Relaxed surfaces of Ge2Hf2SbTe (P4mm)

Miller indices refer to the conventional cell with roughly a = 3.8 Å, c = 8.8 Å. A slab's termination, or an adsorbate's site, needn't be the most stable one. Unless it was free, the lattice is the bulk crystal's, which may come from another functional.

A (001) slab (4 Ge, 4 Hf, 2 Sb and 2 Te atoms), relaxed in r2SCAN with the first 4 atoms held:
12
Lattice="3.8411 0 0 0 3.8411 0 0 0 30.0455" pbc="T T F"
Hf 0 0 12.921
Sb 1.921 1.921 14.002
Te 0 0 16.043
Hf 1.921 1.921 17.199
Te 0 0 7.376
Hf 1.921 1.921 8.669
Ge 1.921 0 10.782
Ge 0 1.921 10.782
Ge 1.921 0 19.308
Ge 0 1.921 19.308
Hf 0 0 21.461
Sb 1.921 1.921 22.54

A (110) slab (20 Ge, 20 Hf, 10 Sb and 10 Te atoms), relaxed in r2SCAN with the first 16 atoms held:
60
Lattice="8.5431 0 0 0 10.8643 0 0 0 28.5803" pbc="T T F"
Ge 0.002 1.358 12.932
Ge 0.002 4.074 12.932
Ge 0.002 6.79 12.932
Ge 0.002 9.506 12.932
Sb 3.228 0 14.29
Hf 6.424 0 14.29
Hf 2.146 2.716 14.29
Te 5.268 2.716 14.29
Sb 3.228 5.432 14.29
Hf 6.424 5.432 14.29
Hf 2.146 8.148 14.29
Te 5.268 8.148 14.29
Ge 0.002 1.358 15.648
Ge 0.002 4.074 15.648
Ge 0.002 6.79 15.648
Ge 0.002 9.506 15.648
Ge 0.21 1.081 7.758
Ge 0.216 4.33 7.779
Sb 2.832 5.462 8.362
Sb 2.815 10.834 8.362
Te 5.431 2.714 8.611
Te 5.417 8.147 8.627
Hf 6.495 0.026 9.029
Hf 2.198 2.713 9.009
Hf 6.489 5.41 9.031
Hf 2.183 8.148 9.104
Ge 0.022 6.771 10.179
Ge 0.02 9.528 10.204
Ge 0.02 1.364 10.299
Ge 0.021 4.068 10.307
Te 5.225 5.436 11.545
Te 5.226 10.858 11.539
Hf 2.156 0.005 11.557
Sb 3.298 2.716 11.586
Hf 6.395 2.714 11.553
Hf 2.155 5.428 11.558
Hf 6.408 8.148 11.574
Sb 3.298 8.15 11.608
Hf 2.152 0 17.009
Te 5.213 0 16.956
Sb 3.294 2.719 16.977
Hf 6.406 2.707 17.026
Hf 2.182 5.434 17.016
Sb 3.284 8.147 16.979
Hf 6.404 8.156 17.03
Te 5.248 5.432 17.085
Ge 0.027 4.055 18.266
Ge 0.029 6.809 18.265
Ge 0.007 1.328 18.436
Ge 0.005 9.53 18.416
Hf 6.293 0 19.479
Hf 2.238 2.674 19.549
Hf 6.601 5.435 19.628
Hf 2.24 8.189 19.555
Sb 3.169 0 19.998
Te 5.431 2.739 19.989
Te 5.427 8.125 19.984
Sb 2.764 5.433 20.211
Ge 0.204 4.063 20.798
Ge 0.198 6.804 20.795

A (101) slab (8 Ge, 8 Hf, 4 Sb and 4 Te atoms), relaxed in r2SCAN with the first 10 atoms held:
24
Lattice="3.8411 0 0 0 9.3669 0 0 0 28.0983" pbc="T T F"
Ge 1.921 6.218 11.432
Hf 1.921 3.496 12.314
Hf 0 8.174 12.312
Ge 0 5.431 13.184
Te 0 1.655 13.592
Sb 1.921 8.373 14.507
Ge 1.921 4.643 14.935
Hf 1.921 1.921 15.817
Hf 0 6.599 15.815
Ge 0 3.855 16.687
Sb 1.921 2.427 7.426
Ge 1.921 7.7 7.914
Hf 0 0.427 8.793
Hf 1.921 5.099 8.906
Ge 0 7.064 9.565
Te 0 3.229 10.028
Sb 1.921 0.575 10.958
Te 0 0.083 17.125
Sb 1.921 6.823 18.051
Ge 1.921 3.005 18.551
Hf 0 5.021 19.193
Hf 1.921 0.249 19.344
Ge 0 2.411 20.22
Te 0 7.823 20.722

A (111) slab (10 Ge, 10 Hf, 5 Sb and 5 Te atoms), relaxed in r2SCAN with the first 8 atoms held:
30
Lattice="5.4321 0 0 2.7161 8.9645 0 0 0 26.6496" pbc="T T F"
Hf 5.432 5.299 11.384
Hf 5.432 0.4 12.677
Sb 2.716 1.43 13.004
Ge 4.074 6.909 13.321
Ge 6.79 6.909 13.321
Te 5.432 3.375 13.623
Hf 2.716 4.476 13.973
Hf 5.432 8.541 15.265
Sb 2.716 2.216 7.163
Hf 5.432 1.978 7.77
Te 5.432 5.02 8.205
Ge 4.091 8.491 8.165
Ge 6.775 8.491 8.165
Hf 2.716 6.147 8.859
Hf 2.716 1.198 10.122
Sb 5.432 2.279 10.476
Ge 4.057 7.744 10.743
Ge 6.807 7.744 10.744
Te 2.716 4.184 10.958
Sb 5.432 0.683 15.597
Ge 4.072 6.093 15.934
Ge 6.794 6.093 15.934
Te 2.717 2.521 16.186
Hf 5.433 3.664 16.556
Hf 2.717 7.829 17.755
Sb 5.433 8.658 18.397
Ge 4.041 5.389 18.481
Ge 6.823 5.388 18.481
Hf 2.717 2.954 18.875
Te 5.433 1.944 19.113

A (112) slab (10 Ge, 10 Hf, 5 Sb and 5 Te atoms), relaxed in r2SCAN with the first 8 atoms held:
30
Lattice="5.4321 0 0 0 10.1239 0 0 0 25.3649" pbc="T T F"
Sb 2.716 9.933 10.989
Te 0 1.531 12.084
Hf 2.716 2.506 12.704
Ge 1.358 5.025 12.696
Ge 4.074 5.025 12.696
Hf 2.716 7.563 12.701
Sb 0 8.475 13.281
Te 2.716 0.074 14.376
Te 0 4.201 7.482
Sb 0 0.856 7.792
Ge 1.381 7.83 8.096
Ge 4.051 7.83 8.096
Hf 2.716 5.409 8.246
Hf 2.716 0.166 8.283
Te 2.716 2.911 9.684
Hf 0 3.969 10.421
Ge 1.36 6.485 10.421
Ge 4.072 6.485 10.421
Hf 0 8.993 10.414
Ge 1.355 3.552 14.949
Ge 4.077 3.552 14.949
Hf 0 1.036 14.973
Hf 0 6.107 15.064
Sb 2.716 7.117 15.765
Hf 2.716 4.647 17.124
Te 0 8.821 17.106
Hf 2.716 9.884 17.094
Ge 1.36 2.198 17.238
Ge 4.072 2.198 17.238
Sb 0 5.02 18.007

A (110) slab (10 Ge, 10 Hf, 5 Sb and 5 Te atoms), relaxed in r2SCAN:
30
Lattice="5.4321 0 0 0 8.5431 0 0 0 28.5803" pbc="T T F"
Ge 1.113 0.241 7.823
Sb 5.39 2.824 8.398
Te 2.786 5.44 8.599
Hf 2.674 2.176 9.023
Hf 0.055 6.496 9.01
Ge 4.108 0.021 10.229
Ge 1.41 0 10.331
Te 0.019 5.218 11.535
Hf 0.014 2.146 11.559
Sb 2.726 3.279 11.587
Hf 2.738 6.383 11.559
Ge 4.087 8.524 12.909
Ge 1.372 8.526 12.981
Hf 2.715 2.126 14.29
Sb 0.009 3.217 14.29
Te 2.734 5.246 14.29
Hf 0.028 6.391 14.29
Ge 1.372 8.526 15.599
Ge 4.087 8.524 15.671
Hf 0.014 2.146 17.021
Sb 2.726 3.279 16.994
Te 0.019 5.218 17.045
Hf 2.738 6.383 17.021
Ge 1.41 0 18.25
Ge 4.108 0.021 18.352
Hf 2.674 2.176 19.558
Hf 0.055 6.496 19.57
Te 2.786 5.44 19.981
Sb 5.39 2.824 20.182
Ge 1.113 0.241 20.757

A (110) slab (10 Ge, 10 Hf, 5 Sb and 5 Te atoms), relaxed in r2SCAN with the first 12 atoms held:
30
Lattice="5.4321 0 0 0 8.5431 0 0 0 27.2223" pbc="T T F"
Ge 1.358 0.002 11.574
Ge 4.074 0.002 11.574
Hf 0 2.146 12.932
Sb 2.716 3.228 12.932
Te 0 5.268 12.932
Hf 2.716 6.424 12.932
Ge 1.358 0.002 14.29
Ge 4.074 0.002 14.29
Hf 2.716 2.146 15.648
Sb 0 3.228 15.648
Te 2.716 5.268 15.648
Hf 0 6.424 15.648
Sb 2.716 3.137 7.228
Te 0 5.402 7.263
Hf 0 2.274 7.751
Hf 2.716 6.324 7.772
Ge 1.36 0.001 8.761
Ge 4.072 0.001 8.761
Hf 2.716 2.152 10.209
Hf 0 6.41 10.226
Sb 0 3.299 10.277
Te 2.716 5.215 10.272
Ge 1.362 0.01 16.933
Ge 4.07 0.01 16.933
Hf 0 2.152 18.217
Hf 2.716 6.524 18.253
Te 0 5.355 18.532
Sb 2.716 2.747 18.904
Ge 1.359 0.078 19.511
Ge 4.073 0.078 19.511
